Relaxed structures from a DFT study of the aqueous equilibrium [TiOF2(OH)2]²⁻ + HF ⇌ [TiOF3(OH)]²⁻ + H2O

They can include metastable forms and fragments. Learned potentials proposed many of the starting structures.

A dissolved species (3 F, 1 H, 2 O and 1 Ti atoms, charge -2, singlet), relaxed in B3LYP-D4 in a continuum of water:
7
pbc="F F F"
Ti 0.36 -0.107 -0.077
F 0.6 -1.646 1.042
F 0 1.754 -0.422
F 2.078 0.474 0.55
O 0.547 -0.728 -1.631
O -1.525 -0.234 0.45
H -2.06 0.487 0.088

A dissolved species (3 F, 3 H, 3 O and 1 Ti atoms, charge -2, singlet), relaxed in B3LYP-D4 in a continuum of water:
10
pbc="F F F"
Ti 0.11 -0.44 0.022
F 1.049 -1.466 1.348
F 0.517 -1.81 -1.268
F -1.491 -1.423 0.507
O -0.128 0.878 1.425
O -1.028 0.545 -1.195
O 1.679 0.459 -0.656
H -0.624 1.66 1.143
H -1.962 0.304 -1.113
H 1.879 1.295 -0.212

A dissolved species (3 F, 3 H, 3 O and 1 Ti atoms, charge -2, singlet), relaxed in B3LYP-D4 in a continuum of water:
10
pbc="F F F"
Ti -0.199 -0.019 -0.038
F -1.033 -1.325 -1.188
F -1.313 1.291 -0.853
F 0.66 -1.475 0.869
O 0.848 1.305 0.885
O -1.538 -0.102 1.369
O 1.21 0.073 -1.411
H 1.669 1.559 0.441
H -1.344 -0.755 2.057
H 1.04 -0.552 -2.131

A dissolved species (3 F, 1 H, 2 O and 1 Ti atoms, charge -2, singlet), relaxed in B3LYP-D4 in a continuum of water:
7
pbc="F F F"
Ti 0.002 -0.381 -0.059
F 0.598 -1.44 -1.54
F -1.785 -0.743 -0.659
F 1.74 0.454 -0.123
O -0.683 1.408 0.358
O 0.113 -1.299 1.348
H 0.015 1.999 0.675

A dissolved species (3 F, 3 H, 3 O and 1 Ti atoms, charge -2, singlet), relaxed in B3LYP-D4 in a continuum of water:
10
pbc="F F F"
Ti -0.4 0.088 0.35
F -0.942 1.801 1.044
F -0.532 -0.629 2.132
F -2.257 -0.345 0.081
O 1.475 0.37 0.76
O -0.234 0.998 -1.355
O -0.032 -1.636 -0.458
H 1.974 0.781 0.04
H 0.038 0.418 -2.08
H 0.911 -1.847 -0.515

A dissolved species (3 F, 3 H, 3 O and 1 Ti atoms, charge -2, singlet), relaxed in B3LYP-D4 in a continuum of water:
10
pbc="F F F"
Ti 0.334 0.159 0.024
F 0.455 -1.346 1.204
F 0.25 1.828 -0.886
F 2.068 0.692 0.653
O 1.238 -0.775 -1.423
O -0.698 1.023 1.436
O -1.296 -0.506 -0.82
H -2.088 -0.233 -0.336
H -0.924 0.431 2.168
H 0.661 -1.273 -2.02

A dissolved species with 12 outer waters (3 F, 25 H, 14 O and 1 Ti atoms, charge -2, singlet), relaxed in B3LYP-D4 in a continuum of water:
43
pbc="F F F"
Ti 0.132 -0.673 -1.015
F -0.662 -2.291 -1.682
F 1.483 -0.978 -2.357
F -1.618 -0.289 -0.33
O 0.281 1.193 -1.4
O 1.028 -1 0.398
H 1.196 1.471 -1.626
O 0.513 -0.421 4.867
H 0.663 0.128 4.07
H -0.156 -1.073 4.563
O -2.624 2.888 1.621
H -2.494 1.964 1.944
H -2.753 3.418 2.421
O -1.407 -2.135 3.645
H -1.731 -1.352 3.148
H -0.754 -2.552 3.034
O 0.502 -3.175 1.909
H 1.316 -3.373 2.397
H 0.728 -2.387 1.346
O 0.81 0.898 2.384
H 0.944 0.197 1.7
H 0.623 1.711 1.855
O -1.574 -1.762 -4.192
H -1.3 -2.051 -3.294
H -0.746 -1.389 -4.573
O 0.049 2.939 0.685
H -0.892 3.008 0.955
H 0.056 2.32 -0.093
O -3.146 0.434 -3.644
H -2.601 -0.361 -3.865
H -3.914 0.375 -4.231
O -1.94 0.273 2.261
H -1.902 0.014 1.31
H -1.006 0.514 2.455
O 3.014 1.906 -1.698
H 3.272 1.288 -0.97
H 3.155 2.793 -1.334
O 3.56 0.034 0.26
H 3.729 0.443 1.122
H 2.661 -0.374 0.347
O 0.871 -0.63 -4.926
H 1.444 -1.193 -5.468
H 1.191 -0.752 -4

A dissolved species with 12 outer waters (3 F, 25 H, 14 O and 1 Ti atoms, charge -2, singlet), relaxed in B3LYP-D4 in a continuum of water:
43
pbc="F F F"
Ti 0.03 0.455 -1.263
F -0.524 -0.735 -2.658
F 1.431 0.991 -2.453
F -1.785 0.345 -0.67
O -0.061 2.287 -0.651
O 0.887 -0.442 -0.101
H 0.793 2.773 -0.628
O -2.541 -2.509 -2.198
H -2.477 -2.695 -1.231
H -1.835 -1.848 -2.368
O -2.163 -3.099 0.494
H -2.292 -2.272 1.006
H -1.188 -3.162 0.364
O 2.469 3.484 -0.31
H 2.391 4.191 0.347
H 2.696 2.673 0.212
O 1.31 1.543 3.321
H 0.553 1.986 2.869
H 1.06 0.596 3.257
O -0.909 2.476 1.915
H -1.514 1.727 2.048
H -0.616 2.39 0.967
O -2.319 -0.536 1.81
H -1.417 -0.678 2.173
H -2.16 -0.167 0.913
O 2.885 1.131 1.048
H 2.461 1.347 1.911
H 2.222 0.541 0.617
O -2.115 3.898 -1.346
H -1.358 3.306 -1.092
H -2.587 4.056 -0.516
O 0.358 -0.947 2.515
H 0.6 -0.807 1.563
H 0.604 -1.863 2.713
O 4.042 0.744 -1.716
H 3.996 0.887 -0.757
H 3.108 0.833 -2.006
O 0.536 -3.162 -0.159
H 0.724 -2.19 -0.173
H 1.149 -3.524 0.497
O -1.782 -4.833 -3.438
H -2.589 -5.196 -3.831
H -2.073 -3.994 -2.998

A dissolved species with 12 outer waters (3 F, 27 H, 15 O and 1 Ti atoms, charge -2, singlet), relaxed in B3LYP-D4 in a continuum of water:
46
pbc="F F F"
Ti -0.573 0.555 0.363
F -2.08 -0.072 -0.735
F -1.217 2.3 0.054
F -0.01 -1.328 0.425
O 0.964 1.17 1.39
O -1.51 0.31 1.946
O 0.555 0.635 -1.257
H 1.774 1.286 0.863
H -1.252 -0.268 2.699
H 0.614 -0.185 -1.794
O -1.582 -1.541 -4.2
H -1.751 -1.676 -5.144
H -1.903 -0.624 -3.983
O 2.645 -1.802 0.861
H 1.705 -1.709 0.593
H 2.631 -1.456 1.776
O 1.911 -0.492 3.279
H 2.452 0.012 3.904
H 1.559 0.176 2.627
O 0.842 -1.634 -2.913
H 1.566 -1.44 -3.526
H 0.027 -1.631 -3.47
O -0.944 -3.307 1.945
H -0.301 -4.03 1.89
H -0.61 -2.621 1.32
O -0.619 -1.422 3.981
H 0.314 -1.135 3.854
H -0.718 -2.196 3.382
O -1.485 4.156 2.072
H -1.478 3.543 1.31
H -0.722 3.841 2.608
O -0.064 2.411 -3.125
H 0.231 1.776 -2.405
H 0.568 2.283 -3.848
O -2.375 0.87 -3.264
H -2.339 0.567 -2.329
H -1.597 1.472 -3.338
O 0.715 2.992 3.361
H 0.848 2.33 2.63
H 1.509 3.546 3.345
O 3.178 0.644 -0.56
H 3.166 -0.213 -0.081
H 2.259 0.694 -0.931
O -2.421 -2.614 -1.69
H -2.195 -2.431 -2.623
H -2.288 -1.744 -1.257

A dissolved species with 12 outer waters (3 F, 27 H, 15 O and 1 Ti atoms, charge -2, singlet), relaxed in B3LYP-D4 in a continuum of water:
46
pbc="F F F"
Ti 0.077 -0.181 -0.098
F -1.2 -0.151 -1.558
F -0.056 1.721 0.015
F -0.048 -2.09 -0.174
O 1.52 -0.258 1.144
O -1.312 -0.213 1.259
O 1.446 -0.105 -1.5
H 2.407 -0.479 0.813
H -1.638 -1.095 1.552
H 1.146 -0.135 -2.435
O -0.968 0.986 3.653
H -1.779 0.805 4.152
H -1.126 0.584 2.755
O -2.229 -2.669 2.236
H -2.931 -2.507 2.884
H -1.44 -2.931 2.775
O -3.522 1.33 1.067
H -2.698 0.775 1.149
H -3.299 2.167 1.5
O 2.775 2.274 -1.57
H 2.29 1.409 -1.524
H 3.409 2.159 -2.292
O 3.671 -1.255 -0.674
H 2.898 -0.812 -1.131
H 4.462 -1.001 -1.17
O -3.346 1.445 -1.71
H -2.608 0.794 -1.751
H -3.531 1.489 -0.743
O 2.226 -3.595 -0.087
H 2.87 -2.891 -0.309
H 1.369 -3.118 -0.095
O 0.064 -3.277 3.59
H -0.066 -3.609 4.491
H 0.491 -2.384 3.7
O -1.245 3.286 -1.829
H -2.087 2.775 -1.868
H -0.735 2.796 -1.145
O 1.181 -0.814 3.753
H 1.376 -0.638 2.793
H 0.436 -0.199 3.931
O 0.042 2.703 -4.159
H -0.44 2.923 -3.317
H -0.571 2.944 -4.869
O 0.719 0.047 -4.217
H 0.474 1.007 -4.234
H 1.524 -0.014 -4.753
